Relaxed point defects in SrGeO3 (C2/c)

Each is one defect in a periodic cell, named by the atoms that it adds and removes. Nearby atoms may have rearranged, and its site needn't be the most stable one. Unless it was free, the lattice is the bulk crystal's, which may come from another functional.

One interstitial C atom (CGe18O54Sr18), loosely relaxed in r2SCAN:
91
Lattice="-4.0989 0 10.4936 12.5624 0 0.0006 6.2812 10.9085 0.0003" pbc="T T T"
Sr 5.21 5.431 0.001
Sr 13.636 5.517 0.011
Sr 15.67 9.069 0.025
O 13.553 10.141 0.9
O 13.717 2.96 0.973
O 5.259 3.194 1.015
O 7.471 6.6 0.951
O 11.533 6.898 1.007
O 18.052 10.388 0.989
O 15.568 6.596 1.077
O 9.237 10.249 1.058
O 9.45 0.385 1.789
O 11.363 2.666 2.448
Ge 13.04 3.319 2.543
O 9.975 5.209 2.517
Ge 13.071 10.476 2.54
O 6.679 1.384 2.568
O 3.743 1.49 2.611
Ge 5.245 2.504 2.603
O 12.98 5.133 2.576
O 5.295 6.137 2.599
Ge 11.487 6.179 2.592
Ge 3.661 6.921 2.646
Ge 6.964 6.872 2.593
O 16.46 8.719 2.602
Ge 5.403 9.741 2.591
Ge 9.567 3.37 2.678
O 6.859 8.68 2.677
O 11.423 9.763 2.657
Ge 9.812 10.591 2.653
C 9.368 0.903 2.805
O 1.122 2.939 4.114
O 13.774 10.097 4.074
O 5.349 10.508 4.141
O 5.306 3.201 4.181
O 7.533 6.5 4.182
O 11.556 6.867 4.184
O 3.082 6.615 4.252
O 9.267 10.316 4.276
O 9.465 3.26 4.468
Sr 3.09 1.897 5.21
Sr 7.435 1.91 5.21
Sr 11.54 1.86 5.164
Sr 5.326 5.414 5.227
Sr 13.646 5.489 5.198
Sr 11.588 9.084 5.249
Sr 15.729 9.145 5.199
Sr 9.505 5.579 5.299
Sr 7.376 9.123 5.263
O 9.469 0.462 6.221
O 5.469 0.736 6.239
O 5.397 7.984 6.175
O 0.898 0.735 6.315
O 3.18 4.092 6.277
O 11.745 4.44 6.294
O 9.509 7.84 6.283
O 13.482 7.935 6.315
O 7.154 4.327 6.391
Ge 4.879 0.46 7.848
Ge 9.532 1.141 7.81
O 3.198 1.162 7.831
O -1.573 2.215 7.804
O 4.698 5.84 7.827
Ge 4.833 7.644 7.777
O 3.185 8.393 7.835
Ge 1.546 0.405 7.88
O 8.04 2.17 7.885
Ge 7.819 3.972 7.941
Ge 11.135 4.024 7.855
Ge 3.24 4.758 7.873
O 9.463 4.751 7.906
O 1.762 5.808 7.937
Ge 1.542 7.61 7.894
Ge 9.519 8.49 7.885
O 8.012 9.507 7.907
O 10.989 9.56 7.94
O -2.981 0.43 9.387
O 5.441 0.888 9.438
O -0.825 4.333 9.449
O 9.549 7.727 9.433
O 5.472 7.992 9.351
O 1.017 0.767 9.498
O 3.336 4.06 9.46
O 0.969 7.962 9.494
O 7.252 4.258 9.564
Sr 5.398 5.635 10.445
Sr 3.288 9.108 10.439
Sr 7.555 1.696 10.47
Sr 3.167 1.843 10.455
Sr -0.978 1.855 10.485
Sr 7.341 9.09 10.464

One interstitial C atom (CGe18O54Sr18, charge -2), loosely relaxed in r2SCAN:
91
Lattice="-4.0989 0 10.4936 12.5624 0 0.0006 6.2812 10.9085 0.0003" pbc="T T T"
Sr 11.446 1.778 0.016
Sr 5.128 5.433 0.003
Sr 9.372 5.351 0.014
Sr 13.579 5.437 0.035
Sr 3.117 1.87 0.055
Sr 11.502 9.007 0.058
O 9.404 2.926 0.942
O 7.433 6.592 0.945
O 13.72 10.087 0.927
O 13.611 2.895 0.964
O 11.396 6.75 1.034
O 17.789 10.44 1.012
O 15.484 6.6 1.086
O 9.276 10.113 1.062
O 4.65 3.484 1.201
C 6.883 1.738 2.323
Ge 13.231 10.739 2.512
O 3.714 1.414 2.592
O 11.382 2.396 2.613
Ge 5.193 2.57 2.589
Ge 13 3.179 2.574
O 9.86 4.998 2.603
O 12.862 4.995 2.601
Ge 11.355 6.012 2.604
O 5.24 6.197 2.609
Ge 3.585 6.922 2.649
Ge 6.901 6.92 2.565
O 6.748 8.73 2.59
O 16.35 8.721 2.628
Ge 5.261 9.777 2.608
O 11.579 9.848 2.578
Ge 9.911 10.533 2.625
Ge 9.599 3.122 2.72
O 7.852 2.476 3.061
O 1.156 2.871 4.126
O 7.505 6.565 4.145
O 13.87 10.165 4.059
O 5.047 3.222 4.222
O 11.454 6.766 4.165
O 9.336 10.159 4.233
O 5.288 10.446 4.202
O 3.022 6.587 4.256
O 9.66 3.087 4.526
Sr 11.627 9.042 5.092
Sr -0.968 1.783 5.24
Sr 3.146 1.835 5.16
Sr 5.262 5.372 5.198
Sr 13.618 5.415 5.166
Sr 9.424 5.452 5.228
Sr 7.372 9.066 5.231
Sr 15.702 9.129 5.213
Sr 7.433 1.817 5.273
O 5.455 0.579 6.145
O 5.406 7.911 6.204
O 9.467 0.395 6.318
O 0.92 0.621 6.321
O 3.066 4.035 6.283
O 7.145 4.305 6.326
O 11.782 4.368 6.294
O 9.38 7.693 6.257
O 13.485 7.968 6.281
Ge 4.881 0.243 7.742
O 3.238 1.021 7.763
Ge 11.116 4.007 7.839
O 9.459 4.748 7.805
O 4.622 5.772 7.827
Ge 4.836 7.576 7.808
O 3.188 8.347 7.84
O 10.969 9.356 7.818
Ge 1.561 0.322 7.898
Ge 9.504 1.125 7.882
O -1.596 2.197 7.856
O 8.023 2.177 7.896
Ge 7.821 3.982 7.881
Ge 3.121 4.748 7.853
O 1.66 5.816 7.866
Ge 1.524 7.62 7.865
Ge 9.462 8.342 7.854
O 8.003 9.424 7.943
O 5.526 0.622 9.304
O 3.133 4.059 9.442
O -0.911 4.38 9.436
O 9.505 7.619 9.423
O 5.469 7.939 9.374
O -3.03 0.417 9.454
O 1.024 0.754 9.49
O 7.268 4.337 9.481
O 0.973 7.97 9.473
Sr 3.429 1.787 10.303
Sr 11.566 9.047 10.491
Sr 3.264 9.106 10.46

One interstitial C atom (CGe18O54Sr18, charge -1, atomic moments summing to 0.6 μB), loosely relaxed in r2SCAN:
91
Lattice="-4.0989 0 10.4936 12.5624 0 0.0006 6.2812 10.9085 0.0003" pbc="T T T"
Sr 11.483 1.767 0.001
Sr 9.393 5.389 0.003
Sr 13.605 5.453 0.001
Sr 11.484 9.009 0.026
O 13.656 2.916 0.948
O 13.736 10.137 0.914
O 9.405 2.912 0.97
O 7.439 6.585 0.952
O 11.436 6.771 1.024
O 17.795 10.443 1.021
O 4.72 3.413 1.106
O 15.503 6.599 1.08
O 9.272 10.106 1.057
C 6.72 1.653 2.503
Ge 13.21 10.633 2.523
O 3.612 1.408 2.602
O 11.46 2.43 2.607
Ge 5.038 2.578 2.594
Ge 13.085 3.213 2.566
O 9.946 5.008 2.599
O 12.929 5.025 2.591
Ge 11.43 6.05 2.598
O 5.24 6.183 2.611
Ge 3.589 6.923 2.649
Ge 6.899 6.913 2.57
O 6.745 8.722 2.599
O 16.345 8.725 2.632
Ge 5.263 9.774 2.614
O 11.554 9.832 2.589
Ge 9.874 10.519 2.63
Ge 9.743 3.162 2.682
O 7.685 2.447 2.898
O 1.184 2.895 4.137
O 7.511 6.554 4.146
O 13.854 10.165 4.084
O 4.959 3.248 4.205
O 11.484 6.779 4.168
O 9.337 10.15 4.247
O 5.29 10.448 4.206
O 3.026 6.592 4.258
O 9.571 3.024 4.435
Sr 11.6 9.03 5.146
Sr -0.956 1.78 5.23
Sr 3.113 1.83 5.216
Sr 5.258 5.384 5.213
Sr 13.634 5.419 5.193
Sr 9.435 5.466 5.217
Sr 7.369 9.057 5.239
Sr 15.709 9.119 5.225
Sr 7.439 1.819 5.282
O 5.452 0.621 6.173
O 11.736 4.338 6.238
O 5.407 7.902 6.209
O 9.452 0.411 6.288
O 0.929 0.65 6.334
O 3.072 4.036 6.3
O 7.152 4.275 6.301
O 9.422 7.7 6.261
O 13.484 7.958 6.294
Ge 4.882 0.285 7.774
O 3.233 1.051 7.823
O -1.603 2.188 7.841
Ge 11.109 4.001 7.81
O 9.451 4.741 7.787
O 4.629 5.769 7.844
Ge 4.836 7.575 7.815
O 3.192 8.349 7.84
O 10.976 9.395 7.827
Ge 1.563 0.326 7.909
Ge 9.497 1.115 7.865
O 8.016 2.168 7.882
Ge 7.814 3.974 7.871
Ge 3.133 4.738 7.873
O 1.673 5.811 7.886
Ge 1.531 7.616 7.875
Ge 9.48 8.362 7.854
O 8.008 9.429 7.922
O 5.499 0.664 9.348
O -3.035 0.409 9.438
O -0.896 4.384 9.395
O 9.516 7.649 9.427
O 5.467 7.933 9.382
O 1.031 0.724 9.513
O 3.155 4.042 9.459
O 7.27 4.327 9.476
O 0.985 7.967 9.484
Sr 3.382 1.792 10.367
Sr -0.996 1.832 10.491
Sr 1.029 5.444 10.486
Sr 3.253 9.099 10.463
Sr 11.589 9.051 10.485

One interstitial C atom (CGe18O54Sr18, charge +1, atomic moments summing to 0.8 μB), loosely relaxed in r2SCAN:
91
Lattice="-4.0989 0 10.4936 12.5624 0 0.0006 6.2812 10.9085 0.0003" pbc="T T T"
Sr 5.199 5.364 0.044
Sr 9.407 5.475 0.007
Sr 15.726 9.03 0.027
Sr 11.517 9.081 0.017
Sr 7.404 9.164 0.047
O 13.481 3.119 0.463
O 7.45 6.598 0.979
O 11.503 6.847 1.022
O 13.776 10.186 0.974
O 5.04 3.022 1.125
O 9.242 2.958 1.057
O 15.534 6.537 1.096
O 17.826 10.481 1.052
O 9.303 10.509 1.201
Ge 13.056 3.371 2.117
O 6.835 1.422 2.602
O 11.532 2.551 2.577
Ge 9.861 3.295 2.632
O 10.061 5.101 2.631
O 13.004 5.092 2.594
O 5.254 6.141 2.634
Ge 11.529 6.172 2.609
Ge 6.9 6.917 2.593
O 6.756 8.728 2.627
O 16.363 8.708 2.637
Ge 5.271 9.778 2.628
O 11.59 9.768 2.626
Ge 13.264 10.504 2.596
Ge 5.226 2.281 2.677
Ge 3.603 6.902 2.665
Ge 10.048 10.748 2.742
O 2.755 2.016 2.948
C 1.711 2.644 3.392
O 9.353 2.935 4.248
O 5.24 3.013 4.245
O 7.522 6.563 4.165
O 11.597 6.84 4.2
O 13.846 10.169 4.187
O 5.297 10.468 4.213
O 3.044 6.577 4.277
O 9.489 10.396 4.35
O 1.392 2.833 4.571
Sr 5.311 5.393 5.241
Sr 9.426 5.484 5.232
Sr 7.406 9.119 5.229
Sr -1.034 1.749 5.275
Sr 7.429 1.776 5.254
Sr 13.619 5.564 5.315
Sr 11.639 9.043 5.257
Sr 3.204 9.111 5.278
Sr 3.412 1.812 5.572
O 11.682 4.305 6.184
O 9.45 7.718 6.249
O 5.461 7.945 6.248
O 9.477 0.451 6.274
O 3.264 4.111 6.326
O 7.226 4.279 6.256
O 0.929 0.69 6.352
O 5.529 0.658 6.357
O 13.517 7.963 6.373
Ge 11.123 4.003 7.802
O 9.466 4.751 7.829
Ge 9.477 8.392 7.84
O 11.011 9.365 7.827
Ge 4.889 0.243 7.914
Ge 1.528 0.319 7.926
O 3.229 0.999 7.944
Ge 9.476 1.125 7.868
O -1.615 2.195 7.853
O 7.995 2.172 7.884
Ge 7.812 3.983 7.859
Ge 3.225 4.793 7.915
O 1.738 5.826 7.904
O 4.694 5.856 7.93
Ge 4.887 7.66 7.864
O 3.231 8.406 7.873
O 7.992 9.428 7.875
Ge 1.592 7.635 7.952
O -3.052 0.408 9.434
O -0.788 4.384 9.355
O 7.174 4.374 9.413
O 9.504 7.77 9.45
O 5.474 8.054 9.447
O 5.428 0.574 9.513
O 0.969 0.673 9.528
O 3.194 4.056 9.482
O 1.058 7.943 9.573
Sr 7.297 1.734 10.398
Sr -1.031 1.862 10.419
Sr 9.516 5.59 10.354
Sr 3.246 1.813 10.491

One interstitial C atom (CGe18O54Sr18, charge +3, atomic moments summing to 0.7 μB), loosely relaxed in r2SCAN:
91
Lattice="-4.0989 0 10.4936 12.5624 0 0.0006 6.2812 10.9085 0.0003" pbc="T T T"
Sr 5.197 5.46 0.006
O 7.481 6.721 0.933
C 9.408 0.594 1.03
O 13.791 2.948 0.985
O 5.185 3.242 1.034
O 11.399 6.786 0.996
O 9.394 10.163 0.969
O 15.524 6.533 1.102
O 10.671 0.027 1.426
O 14.58 10.662 1.401
O 9.236 1.938 1.513
O 10.047 4.675 2.197
O 6.386 8.925 2.16
O 11.845 9.978 2.228
Ge 11.386 5.954 2.511
Ge 6.83 7.133 2.484
Ge 10.069 10.527 2.518
O 3.812 1.426 2.606
O 6.769 1.643 2.641
Ge 5.207 2.581 2.635
Ge 13.254 3.265 2.608
O 12.95 5.048 2.575
O 5.255 6.245 2.609
O 11.664 2.364 2.65
Ge 3.554 6.867 2.696
O 16.145 8.691 2.707
Ge 13.342 10.803 2.739
Ge 10.007 2.991 2.794
Ge 4.961 9.816 2.753
O 7.544 6.907 4.041
O 11.256 6.641 4.086
O 9.523 10.017 4.073
O 1.296 2.971 4.19
O 5.209 3.254 4.217
O 3.02 6.5 4.296
O 13.781 10.312 4.31
O 5.251 10.432 4.317
O 9.403 2.929 4.396
Sr 3.196 1.86 5.222
Sr 5.271 5.457 5.206
Sr 11.559 8.908 5.165
Sr 7.316 1.876 5.338
Sr 1.057 5.377 5.266
Sr 9.332 5.53 5.271
Sr 7.459 9.15 5.251
Sr 15.646 9.106 5.332
Sr -0.89 1.763 5.383
O 5.276 0.534 5.966
O 5.431 7.981 6.125
O 11.636 4.296 6.232
O 9.486 0.427 6.317
O 1.105 0.729 6.324
O 3.143 4.034 6.318
O 7.182 4.363 6.324
O 9.534 7.728 6.314
O 13.456 7.899 6.311
Ge 5.024 0.363 7.702
Ge 4.856 7.626 7.712
O 4.693 5.827 7.768
O 3.195 8.353 7.806
Ge 1.701 0.368 7.907
Ge 9.48 1.13 7.883
O -1.613 2.191 7.929
O 7.993 2.193 7.876
Ge 7.799 4.007 7.902
Ge 11.1 4.011 7.853
Ge 3.215 4.777 7.867
O 9.441 4.765 7.903
O 1.718 5.799 7.924
Ge 1.54 7.597 7.885
Ge 9.548 8.432 7.887
O 8.065 9.469 7.87
O 3.366 1.105 7.982
O 11.043 9.473 7.964
O 5.473 7.978 9.292
O -0.826 4.384 9.416
O -3.133 0.454 9.487
O 1.092 0.698 9.507
O 3.317 4.173 9.496
O 7.217 4.252 9.528
O 9.504 7.745 9.488
O 1.039 7.996 9.505
O 5.326 0.658 10.178
Sr 3.405 9.08 10.341
Sr 7.63 1.896 10.441
Sr 3.032 2.03 10.408
Sr 5.32 5.635 10.354
Sr 11.556 8.78 10.434
Sr 7.324 8.986 10.377
Sr -0.913 1.837 10.468
Sr 9.52 5.466 10.491

One interstitial P atom (Ge18O54PSr18, charge -3), relaxed in r2SCAN:
91
Lattice="-4.0989 0 10.4936 12.5624 0 0.0006 6.2812 10.9085 0.0003" pbc="T T T"
Sr 9.423 5.483 0.003
Sr 11.532 1.738 0.057
Sr 3.076 1.789 0.056
Sr 13.622 5.499 0.055
Sr 11.503 9.042 0.071
Sr 15.695 9.052 0.075
Sr 7.366 9.158 0.053
O 13.762 3.187 0.836
O 17.523 10.392 0.935
O 5.29 3.215 1.017
O 7.435 6.566 0.953
O 11.524 6.8 1.033
O 9.461 9.914 1.017
O 13.71 10.238 0.961
O 9.213 3.002 1.076
O 15.562 6.571 1.093
P 1.075 0.608 2.543
O 3.845 1.464 2.579
O 6.814 1.491 2.585
Ge 5.305 2.499 2.596
O 11.479 2.572 2.602
Ge 0.745 2.985 2.559
Ge 9.863 3.337 2.648
O 12.97 4.964 2.582
O 9.995 5.146 2.635
O 5.251 6.084 2.608
Ge 11.576 6.062 2.609
Ge 6.878 6.889 2.574
O 6.716 8.67 2.614
O 16.46 8.736 2.623
O 11.462 9.907 2.643
Ge 5.456 10.055 2.604
Ge 13.103 10.572 2.569
Ge 3.66 6.983 2.653
Ge 9.557 10.587 2.654
O 7.514 6.501 4.14
O 13.8 10.224 4.127
O 1.288 3.196 4.242
O 5.326 3.191 4.186
O 11.585 6.812 4.18
O 9.305 3.001 4.266
O 3.081 6.595 4.261
O 5.042 10.384 4.298
O 9.5 10.124 4.382
Sr -0.948 1.759 5.136
Sr 13.643 5.451 5.147
Sr 11.592 9.072 5.148
Sr 3.099 1.827 5.155
Sr 7.382 1.8 5.211
Sr 5.309 5.397 5.213
Sr 9.446 5.508 5.242
Sr 15.715 9.118 5.158
Sr 7.352 9.175 5.17
O 5.433 0.714 6.216
O 11.667 4.335 6.205
O 5.46 7.928 6.212
O 9.412 0.447 6.256
O 0.903 0.703 6.326
O 3.248 4.023 6.275
O 7.224 4.329 6.327
O 9.455 7.693 6.296
O 13.49 8.004 6.327
Ge 4.848 0.382 7.812
O 3.185 1.119 7.833
Ge 9.487 1.124 7.839
O -1.595 2.171 7.823
Ge 11.139 3.978 7.817
Ge 3.22 4.746 7.839
O 1.748 5.807 7.82
O 4.695 5.804 7.829
Ge 4.878 7.611 7.812
Ge 1.539 0.36 7.9
O 8.01 2.178 7.903
Ge 7.831 3.981 7.91
O 9.485 4.727 7.888
Ge 1.57 7.617 7.879
O 3.227 8.366 7.859
Ge 9.488 8.419 7.861
O 8.003 9.467 7.872
O 10.958 9.486 7.854
O -3.028 0.413 9.413
O 5.459 0.802 9.372
O 3.225 4.081 9.434
O -0.749 4.327 9.364
O 9.52 7.706 9.433
O 5.513 7.931 9.384
O 0.977 0.72 9.499
O 7.226 4.324 9.493
O 0.994 7.91 9.489
Sr 3.268 1.856 10.474
Sr 1.104 5.419 10.489

One interstitial P atom (Ge18O54PSr18, charge -1), loosely relaxed in r2SCAN:
91
Lattice="-4.0989 0 10.4936 12.5624 0 0.0006 6.2812 10.9085 0.0003" pbc="T T T"
Sr 11.466 1.819 0.016
Sr 13.646 5.511 0.029
Sr 5.213 5.446 0.052
O 7.313 6.589 0.8
O 11.682 6.748 0.867
O 13.75 3.012 0.967
O 5.151 3.17 1.015
O 13.765 10.269 0.971
O 17.747 10.507 1.004
O 9.261 2.899 1.085
O 15.601 6.586 1.069
O 9.378 9.406 1.391
O 3.816 1.108 2.255
Ge 5.139 2.354 2.544
Ge 7.162 7.008 2.533
O 6.734 1.493 2.602
O 11.541 2.525 2.599
Ge 9.898 3.298 2.647
Ge 13.141 3.396 2.561
O 10.021 5.089 2.603
O 12.884 5.161 2.586
O 5.371 6.278 2.586
Ge 11.35 6.382 2.561
Ge 3.711 6.953 2.63
P 9.394 7.998 2.579
O 6.659 8.792 2.584
O 16.279 8.778 2.61
Ge 5.199 9.823 2.598
Ge 13.29 10.607 2.608
O 11.702 9.774 2.772
Ge 9.974 10.304 2.893
O 1.247 2.988 4.113
O 5.027 3.074 4.112
O 7.433 6.453 4.201
O 3.119 6.604 4.233
O 13.983 10.333 4.166
O 5.247 10.513 4.187
O 9.349 2.951 4.264
O 11.645 6.778 4.259
O 9.419 10.554 4.527
Sr 5.319 5.385 5.122
Sr 13.65 5.495 5.129
Sr -0.973 1.81 5.209
Sr 7.41 1.794 5.246
Sr 9.434 5.474 5.222
Sr 3.229 9.127 5.246
Sr 7.42 9.085 5.168
Sr 3.093 1.957 5.33
Sr 11.633 9.002 5.282
O 11.699 4.347 6.195
O 5.46 7.982 6.203
O 9.504 0.426 6.32
O 5.467 0.745 6.265
O 3.171 4.168 6.271
O 7.183 4.232 6.305
O 9.498 7.705 6.26
O 13.575 7.989 6.29
O 0.874 0.73 6.366
Ge 4.853 0.378 7.836
O -1.578 2.222 7.839
Ge 11.128 4.033 7.797
O 9.457 4.745 7.835
Ge 4.91 7.645 7.814
Ge 9.516 8.41 7.835
O 8.023 9.441 7.848
O 10.985 9.476 7.822
Ge 1.528 0.333 7.911
O 3.18 1.099 7.882
Ge 9.545 1.118 7.901
O 8.05 2.143 7.935
Ge 7.821 3.949 7.89
Ge 3.22 4.814 7.868
O 1.732 5.849 7.938
O 4.714 5.844 7.855
Ge 1.592 7.644 7.881
O 3.249 8.388 7.869
O 5.452 0.718 9.422
O 3.262 4.056 9.421
O -0.799 4.38 9.366
O 9.567 7.735 9.425
O 5.536 8.018 9.38
O -2.915 0.438 9.494
O 0.962 0.622 9.531
O 7.231 4.286 9.482
O 0.994 8.059 9.454
Sr -0.932 1.995 10.401
Sr 3.176 9.099 10.446
Sr 3.256 1.871 10.478
Sr 5.319 5.492 10.491
Sr 7.503 8.998 10.476
Sr 11.606 9.103 10.484

One interstitial P atom (Ge18O54PSr18, charge +1), loosely relaxed in r2SCAN:
91
Lattice="-4.0989 0 10.4936 12.5624 0 0.0006 6.2812 10.9085 0.0003" pbc="T T T"
Sr 5.226 5.418 0.004
Sr 9.432 5.497 0.027
Sr 11.584 8.965 0.031
O 13.453 2.332 0.448
O 5.258 3.184 1
O 7.47 6.603 0.954
O 9.515 10.039 0.982
O 13.757 10.193 0.967
O 9.205 2.965 1.122
O 11.654 6.74 1.051
O 15.481 6.672 1.068
O 12.085 0.333 1.503
P 0.976 1.238 1.603
O 16.555 8.949 2.225
O 12.986 4.72 2.41
O 3.777 1.45 2.544
Ge 6.912 6.995 2.546
O 6.82 8.83 2.475
O 6.742 1.44 2.589
Ge 5.263 2.489 2.59
O 10.035 5.137 2.626
Ge 11.644 5.971 2.601
O 5.238 6.299 2.568
Ge 3.633 7.138 2.568
Ge 9.91 10.539 2.592
Ge 13.222 10.541 2.585
Ge 9.713 3.35 2.74
O 11.578 9.803 2.704
Ge 5.418 9.915 2.701
O 11.279 2.542 3.037
Ge 13.039 2.994 3.006
O 7.51 6.655 4.125
O 13.901 10.199 4.135
O 5.221 3.197 4.165
O 11.773 6.69 4.168
O 3.04 6.895 4.176
O 9.283 10.254 4.187
O 8.972 3.169 4.284
O 5.295 10.401 4.336
O 1.066 3.083 4.634
Sr 5.301 5.436 5.18
Sr 9.397 5.483 5.234
Sr 11.631 8.975 5.172
Sr 7.297 1.795 5.253
Sr 3.137 1.872 5.251
Sr 1.122 5.506 5.343
Sr 7.417 9.068 5.259
Sr 15.726 9.18 5.363
Sr -1.062 1.753 5.456
O 5.393 0.599 6.179
O 9.472 7.695 6.183
O 5.463 7.9 6.2
O 9.389 0.545 6.26
O 3.235 4.133 6.26
O 7.165 4.372 6.33
O 11.631 4.378 6.292
O 0.885 0.613 6.351
O 13.528 8.015 6.397
Ge 4.827 0.251 7.775
O 3.209 1.06 7.796
Ge 4.94 7.563 7.814
Ge 9.485 8.306 7.794
O 10.96 9.359 7.789
Ge 1.585 0.262 7.884
Ge 9.395 1.122 7.897
O -1.694 2.208 7.93
O 7.924 2.192 7.928
Ge 7.784 4.015 7.894
Ge 11.071 4.022 7.885
Ge 3.247 4.76 7.872
O 9.424 4.773 7.916
O 1.764 5.828 7.931
O 4.749 5.77 7.88
O 3.288 8.318 7.872
O 8.023 9.368 7.866
Ge 1.608 7.643 7.958
O -3.057 0.166 9.306
O 5.395 0.548 9.389
O 3.249 4.033 9.44
O 9.536 7.597 9.37
O 5.577 7.906 9.389
O 1.099 0.603 9.512
O -0.84 4.326 9.465
O 7.201 4.336 9.5
O 1.068 7.999 9.572
Sr -0.77 1.805 10.331
Sr 6.988 1.988 10.326
Sr 11.47 8.944 10.338
Sr 3.493 9.017 10.418
Sr 3.217 1.822 10.476
Sr 9.52 5.435 10.491

One interstitial P atom (Ge18O54PSr18, charge +3), loosely relaxed in r2SCAN:
91
Lattice="-4.0989 0 10.4936 12.5624 0 0.0006 6.2812 10.9085 0.0003" pbc="T T T"
Sr 3.142 1.795 0.002
O 13.743 2.948 0.948
O 7.43 6.559 0.904
O 9.204 2.973 0.999
O 5.24 3.203 0.964
O 17.779 10.465 1.005
O 9.291 10.151 1.082
O 13.701 9.368 1.438
O 14.849 7.077 1.499
O 12.28 7.241 1.479
O 6.684 1.233 2.139
O 10.19 5.202 2.211
O 5.055 6.27 2.247
P 13.608 7.904 2.202
Ge 5.309 2.432 2.504
Ge 9.87 3.381 2.538
Ge 6.807 6.904 2.48
O 3.795 1.437 2.601
O 11.489 2.567 2.566
Ge 13.184 3.213 2.567
O 13.064 5.039 2.632
O 6.706 8.707 2.576
Ge 5.299 9.856 2.622
O 16.337 8.852 2.717
Ge 9.823 10.549 2.68
Ge 11.617 6.067 2.766
Ge 3.606 7.09 2.827
O 11.466 9.755 2.777
Ge 13.077 10.513 2.784
O 7.33 6.424 4.049
O 1.223 2.868 4.142
O 5.506 3.075 4.09
O 9.276 3.199 4.15
O 5.356 10.55 4.193
O 11.432 6.698 4.338
O 9.239 10.257 4.279
O 13.826 10.444 4.308
O 3.165 6.586 4.399
Sr -0.974 1.846 5.24
Sr 3.138 1.797 5.216
Sr 5.325 5.311 5.199
Sr 7.419 1.898 5.345
Sr 1.11 5.405 5.259
Sr 9.309 5.514 5.296
Sr 11.499 8.998 5.337
Sr 7.31 9.128 5.255
Sr 15.735 9.249 5.363
O 5.419 0.672 6.227
O 3.187 4.038 6.161
O 11.705 4.31 6.225
O 5.387 7.998 6.214
O 9.52 0.578 6.293
O 0.885 0.713 6.337
O 9.395 7.735 6.288
O 13.507 8.044 6.316
O 7.193 4.335 6.379
Ge 3.207 4.765 7.72
O 4.697 5.783 7.745
Ge 4.818 0.353 7.815
O 3.176 1.12 7.825
Ge 11.157 4.037 7.842
O 1.731 5.811 7.769
Ge 4.856 7.59 7.806
Ge 1.528 0.354 7.892
Ge 9.527 1.185 7.912
Ge 7.839 4.017 7.947
O 9.488 4.767 7.853
Ge 1.55 7.617 7.872
O 3.209 8.355 7.915
Ge 9.418 8.384 7.891
O 7.949 9.452 7.898
O 10.901 9.451 7.885
O -1.558 2.239 7.967
O 8.021 2.215 7.962
O 3.212 4.097 9.319
O 5.397 0.68 9.428
O -0.831 4.488 9.421
O 5.483 7.838 9.411
O -3.03 0.423 9.461
O 1.043 0.639 9.547
O 9.439 7.692 9.478
O 0.958 7.869 9.493
O 7.329 4.408 9.567
Sr 3.221 1.961 10.32
Sr 1.242 5.348 10.342
Sr 5.178 5.338 10.325
Sr 9.569 5.379 10.381
Sr 7.225 9.115 10.38
Sr 11.74 9.219 10.354
Sr 7.38 1.781 10.484
Sr 3.248 9.112 10.464

One interstitial P atom (Ge18O54PSr18, atomic moments summing to 0.6 μB), loosely relaxed in r2SCAN:
91
Lattice="-4.0989 0 10.4936 12.5624 0 0.0006 6.2812 10.9085 0.0003" pbc="T T T"
Sr 3.127 1.793 0.009
Sr 5.231 5.397 0.03
Sr 7.485 9.002 0.011
Sr 15.619 8.978 0.051
O 7.513 6.495 0.941
O 13.557 10.186 0.861
O 13.743 2.953 0.975
O 5.237 3.155 1.025
O 11.517 6.868 0.989
O 15.598 6.56 1.08
O 9.3 10.214 1.052
O 10.116 0.174 1.303
O 9.026 2.422 1.669
P 9.256 0.857 2.364
O 10.037 5.055 2.351
Ge 5.642 9.941 2.429
O 4.084 8.726 2.48
O 3.679 1.475 2.603
Ge 5.172 2.503 2.631
O 11.539 2.618 2.602
Ge 13.217 3.332 2.583
O 13.012 5.133 2.579
O 5.332 6.078 2.592
Ge 11.512 6.156 2.56
Ge 7.013 6.804 2.594
Ge 3.755 6.974 2.617
O 11.511 9.781 2.616
Ge 13.199 10.521 2.558
O 6.583 1.396 2.731
O 7.007 8.577 2.708
Ge 9.884 10.56 2.651
Ge 9.946 3.38 2.893
O 7.593 6.267 4.138
O 13.745 9.987 4.127
O 1.238 2.981 4.164
O 5.196 3.211 4.209
O 3.112 6.662 4.213
O 11.441 6.765 4.171
O 5.425 10.396 4.151
O 9.343 10.272 4.274
O 9.434 3.185 4.523
Sr 3.31 9.165 5.067
Sr -0.953 1.691 5.221
Sr 3.136 1.869 5.236
Sr 5.336 5.412 5.205
Sr 1.124 5.505 5.248
Sr 7.392 9.107 5.19
Sr 11.602 9.055 5.207
Sr 7.353 1.847 5.253
Sr 9.471 5.561 5.433
O 9.488 0.418 6.239
O 5.402 0.683 6.169
O 5.459 7.94 6.167
O 0.933 0.668 6.289
O 3.133 4.103 6.291
O 11.753 4.335 6.29
O 9.517 7.808 6.292
O 7.16 4.291 6.422
O 13.414 7.884 6.367
Ge 4.862 0.441 7.803
O 3.176 1.133 7.823
Ge 9.508 1.055 7.846
O 4.705 5.83 7.817
Ge 4.853 7.636 7.756
O 3.217 8.401 7.792
Ge 1.542 0.352 7.869
O -1.584 2.124 7.871
O 8.031 2.107 7.879
Ge 11.157 3.934 7.864
O 9.482 4.669 7.926
Ge 3.23 4.769 7.881
Ge 1.563 7.654 7.921
Ge 9.519 8.469 7.886
O 8.006 9.463 7.921
Ge 7.831 3.905 7.962
O 1.775 5.845 7.997
O 10.978 9.547 7.958
O 5.475 1.003 9.307
O 5.48 7.974 9.343
O -3.081 0.349 9.435
O -0.795 4.287 9.444
O 9.54 7.679 9.424
O 0.972 0.727 9.466
O 3.348 4.057 9.459
O 1.056 8.063 9.538
O 7.284 4.181 9.596
Sr 5.402 5.598 10.35
Sr 3.126 1.834 10.393
Sr 7.513 1.688 10.468
Sr 9.594 5.484 10.489
Sr 7.358 9.092 10.486
